Relaxed structures: Ta2Pd2GeSi

In Ta2Pd2GeSi, every Ta atom was replaced by Ti, V, Nb or Mo. Each began in the structure of Ta2Pd2GeSi, and the atoms and the lattice relaxed within its symmetry.

Ta2Pd2GeSi (Pmc21), relaxed in vdW-DF3-opt1 (Quantum ESPRESSO):
{"group": "Pmc2_1", "cell": {"a": 3.753, "b": 7.536, "c": 6.475}, "sites": [["Ge", "2a", 0, 0.3855, 0.2547], ["Pd", "2a", 0, 0.3055, 0.635], ["Pd", "2b", 0.5, 0.1783, 0.3378], ["Si", "2b", 0.5, 0.1188, 0.7164], ["Ta", "2a", 0, 0.0896, 0.013], ["Ta", "2b", 0.5, 0.4074, 0.9573]]}

Ta2Pd2GeSi (Pmc21), relaxed in HSEsol (our DFT code):
{"group": "Pmc2_1", "cell": {"a": 3.721, "b": 7.476, "c": 6.449}, "sites": [["Ge", "2a", 0, 0.385, 0.2562], ["Pd", "2a", 0, 0.305, 0.6357], ["Pd", "2b", 0.5, 0.1774, 0.3378], ["Si", "2b", 0.5, 0.1192, 0.7151], ["Ta", "2a", 0, 0.089, 0.0119], ["Ta", "2b", 0.5, 0.4072, 0.9577]]}

Ti2Pd2GeSi (Pmc21), relaxed in r2SCAN (our DFT code):
{"group": "Pmc2_1", "cell": {"a": 3.801, "b": 7.476, "c": 6.37}, "sites": [["Ge", "2a", 0, 0.3771, 0.2337], ["Pd", "2a", 0, 0.3031, 0.6333], ["Pd", "2b", 0.5, 0.1793, 0.3443], ["Si", "2b", 0.5, 0.126, 0.7343], ["Ti", "2a", 0, 0.0711, 0.0163], ["Ti", "2b", 0.5, 0.4288, 0.9524]]}

Ti2Pd2GeSi (Pmc21), relaxed in PBEsol (our DFT code):
{"group": "Pmc2_1", "cell": {"a": 3.786, "b": 7.437, "c": 6.31}, "sites": [["Ge", "2a", 0, 0.377, 0.2337], ["Pd", "2a", 0, 0.3031, 0.6336], ["Pd", "2b", 0.5, 0.1807, 0.3435], ["Si", "2b", 0.5, 0.1257, 0.7344], ["Ti", "2a", 0, 0.0707, 0.0169], ["Ti", "2b", 0.5, 0.4294, 0.9521]]}

Ti2Pd2GeSi (Pmc21), relaxed in HSEsol (our DFT code):
{"group": "Pmc2_1", "cell": {"a": 3.756, "b": 7.396, "c": 6.309}, "sites": [["Ge", "2a", 0, 0.3774, 0.2335], ["Pd", "2a", 0, 0.3036, 0.6326], ["Pd", "2b", 0.5, 0.1804, 0.3443], ["Si", "2b", 0.5, 0.1255, 0.7348], ["Ti", "2a", 0, 0.0709, 0.0161], ["Ti", "2b", 0.5, 0.4288, 0.9529]]}

Ti2Pd2GeSi (Pmc21), relaxed in HSE06 (our DFT code):
{"group": "Pmc2_1", "cell": {"a": 3.783, "b": 7.455, "c": 6.364}, "sites": [["Ge", "2a", 0, 0.3774, 0.2335], ["Pd", "2a", 0, 0.3035, 0.6328], ["Pd", "2b", 0.5, 0.1797, 0.3443], ["Si", "2b", 0.5, 0.1256, 0.7351], ["Ti", "2a", 0, 0.071, 0.0157], ["Ti", "2b", 0.5, 0.4285, 0.9529]]}

V2Pd2GeSi (Pmc21), spin-polarized, relaxed in PBEsol (our DFT code):
{"group": "Pmc2_1", "cell": {"a": 3.808, "b": 7.336, "c": 6.022}, "sites": [["Ge", "2a", 0, 0.3739, 0.225], ["Pd", "2a", 0, 0.3038, 0.6369], ["Pd", "2b", 0.5, 0.1803, 0.3405], ["Si", "2b", 0.5, 0.1288, 0.7435], ["V", "2a", 0, 0.0687, 0.0182], ["V", "2b", 0.5, 0.4295, 0.9502]]}

V2Pd2GeSi (Pmc21), spin-polarized, relaxed in HSEsol (our DFT code) (doubtful):
{"group": "Pmc2_1", "cell": {"a": 3.868, "b": 7.425, "c": 6.016}, "sites": [["Ge", "2a", 0, 0.3736, 0.2357], ["Pd", "2a", 0, 0.3038, 0.6491], ["Pd", "2b", 0.5, 0.1797, 0.3302], ["Si", "2b", 0.5, 0.127, 0.7292], ["V", "2a", 0, 0.0619, 0.0141], ["V", "2b", 0.5, 0.437, 0.956]]}

V2Pd2GeSi (Pmc21), spin-polarized, relaxed in HSE06 (our DFT code) (doubtful):
{"group": "Pmc2_1", "cell": {"a": 3.925, "b": 7.472, "c": 6.118}, "sites": [["Ge", "2a", 0, 0.3721, 0.2405], ["Pd", "2a", 0, 0.3035, 0.6519], ["Pd", "2b", 0.5, 0.1787, 0.3294], ["Si", "2b", 0.5, 0.1272, 0.7226], ["V", "2a", 0, 0.0614, 0.0122], ["V", "2b", 0.5, 0.4374, 0.9577]]}

Nb2Pd2GeSi (Pmc21), relaxed in PBEsol (our DFT code):
{"group": "Pmc2_1", "cell": {"a": 3.773, "b": 7.495, "c": 6.445}, "sites": [["Ge", "2a", 0, 0.3831, 0.2524], ["Nb", "2a", 0, 0.0846, 0.0133], ["Nb", "2b", 0.5, 0.4123, 0.9563], ["Pd", "2a", 0, 0.3035, 0.6356], ["Pd", "2b", 0.5, 0.1801, 0.3387], ["Si", "2b", 0.5, 0.1203, 0.718]]}

Nb2Pd2GeSi (Pmc21), relaxed in HSEsol (our DFT code):
{"group": "Pmc2_1", "cell": {"a": 3.732, "b": 7.466, "c": 6.458}, "sites": [["Ge", "2a", 0, 0.3844, 0.255], ["Nb", "2a", 0, 0.0871, 0.0125], ["Nb", "2b", 0.5, 0.4096, 0.9573], ["Pd", "2a", 0, 0.3038, 0.6356], ["Pd", "2b", 0.5, 0.1794, 0.3382], ["Si", "2b", 0.5, 0.1195, 0.7158]]}

Nb2Pd2GeSi (Pmc21), relaxed in HSE06 (our DFT code):
{"group": "Pmc2_1", "cell": {"a": 3.749, "b": 7.526, "c": 6.515}, "sites": [["Ge", "2a", 0, 0.385, 0.2554], ["Nb", "2a", 0, 0.0882, 0.0123], ["Nb", "2b", 0.5, 0.4081, 0.9572], ["Pd", "2a", 0, 0.3036, 0.6356], ["Pd", "2b", 0.5, 0.1788, 0.3382], ["Si", "2b", 0.5, 0.1191, 0.7156]]}

Mo2Pd2GeSi (Pmc21), relaxed in PBEsol (our DFT code):
{"group": "Pmc2_1", "cell": {"a": 3.924, "b": 7.365, "c": 5.989}, "sites": [["Ge", "2a", 0, 0.3711, 0.2309], ["Mo", "2a", 0, 0.0719, 0.0131], ["Mo", "2b", 0.5, 0.4246, 0.9544], ["Pd", "2a", 0, 0.3078, 0.6355], ["Pd", "2b", 0.5, 0.1783, 0.3406], ["Si", "2b", 0.5, 0.1315, 0.7397]]}

Mo2Pd2GeSi (Pmc21), relaxed in vdW-DF3-opt1 (Quantum ESPRESSO):
{"group": "Pmc2_1", "cell": {"a": 3.952, "b": 7.386, "c": 5.99}, "sites": [["Ge", "2a", 0, 0.3699, 0.2289], ["Mo", "2a", 0, 0.0712, 0.0135], ["Mo", "2b", 0.5, 0.426, 0.955], ["Pd", "2a", 0, 0.3094, 0.6347], ["Pd", "2b", 0.5, 0.1785, 0.3405], ["Si", "2b", 0.5, 0.1327, 0.7417]]}

Mo2Pd2GeSi (Pmc21), relaxed in HSEsol (our DFT code):
{"group": "Pmc2_1", "cell": {"a": 3.939, "b": 7.302, "c": 5.911}, "sites": [["Ge", "2a", 0, 0.3694, 0.2268], ["Mo", "2a", 0, 0.0704, 0.0147], ["Mo", "2b", 0.5, 0.4266, 0.9524], ["Pd", "2a", 0, 0.3078, 0.6341], ["Pd", "2b", 0.5, 0.1791, 0.3421], ["Si", "2b", 0.5, 0.1333, 0.7441]]}

Mo2Pd2GeSi (Pmc21), relaxed in HSE06 (our DFT code):
{"group": "Pmc2_1", "cell": {"a": 3.969, "b": 7.354, "c": 5.949}, "sites": [["Ge", "2a", 0, 0.3692, 0.226], ["Mo", "2a", 0, 0.0706, 0.0145], ["Mo", "2b", 0.5, 0.4264, 0.9521], ["Pd", "2a", 0, 0.3077, 0.6339], ["Pd", "2b", 0.5, 0.1787, 0.3426], ["Si", "2b", 0.5, 0.1336, 0.7452]]}

V2Pd2GeSi (Pmc21), held on the lattice of Ta2Pd2GeSi, spin-polarized, relaxed in r2SCAN (our DFT code):
{"group": "Pmc2_1", "cell": {"a": 3.739, "b": 7.568, "c": 6.505}, "sites": [["Ge", "2a", 0, 0.3784, 0.2371], ["Pd", "2a", 0, 0.3033, 0.6395], ["Pd", "2b", 0.5, 0.1767, 0.3404], ["Si", "2b", 0.5, 0.1229, 0.7305], ["V", "2a", 0, 0.0753, 0.0134], ["V", "2b", 0.5, 0.4223, 0.9535]]}

V2Pd2GeSi (Pmc21), held on the lattice of Ta2Pd2GeSi, spin-polarized, relaxed in PBEsol (our DFT code):
{"group": "Pmc2_1", "cell": {"a": 3.748, "b": 7.508, "c": 6.446}, "sites": [["Ge", "2a", 0, 0.379, 0.2365], ["Pd", "2a", 0, 0.304, 0.6347], ["Pd", "2b", 0.5, 0.1771, 0.343], ["Si", "2b", 0.5, 0.1239, 0.7328], ["V", "2a", 0, 0.082, 0.0142], ["V", "2b", 0.5, 0.415, 0.9531]]}

V2Pd2GeSi (Pmc21), held on the lattice of Ta2Pd2GeSi, spin-polarized, relaxed in HSEsol (our DFT code):
{"group": "Pmc2_1", "cell": {"a": 3.72, "b": 7.477, "c": 6.449}, "sites": [["Ge", "2a", 0, 0.3781, 0.2403], ["Pd", "2a", 0, 0.3025, 0.6407], ["Pd", "2b", 0.5, 0.1768, 0.339], ["Si", "2b", 0.5, 0.1217, 0.7254], ["V", "2a", 0, 0.0735, 0.0145], ["V", "2b", 0.5, 0.4244, 0.9545]]}

V2Pd2GeSi (Pmc21), held on the lattice of Ta2Pd2GeSi, spin-polarized, relaxed in HSE06 (our DFT code) (doubtful):
{"group": "Pmc2_1", "cell": {"a": 3.736, "b": 7.543, "c": 6.505}, "sites": [["Ge", "2a", 0, 0.3769, 0.2479], ["Pd", "2a", 0, 0.3059, 0.6454], ["Pd", "2b", 0.5, 0.1741, 0.3366], ["Si", "2b", 0.5, 0.1218, 0.7154], ["V", "2a", 0, 0.0729, 0.0103], ["V", "2b", 0.5, 0.426, 0.9587]]}
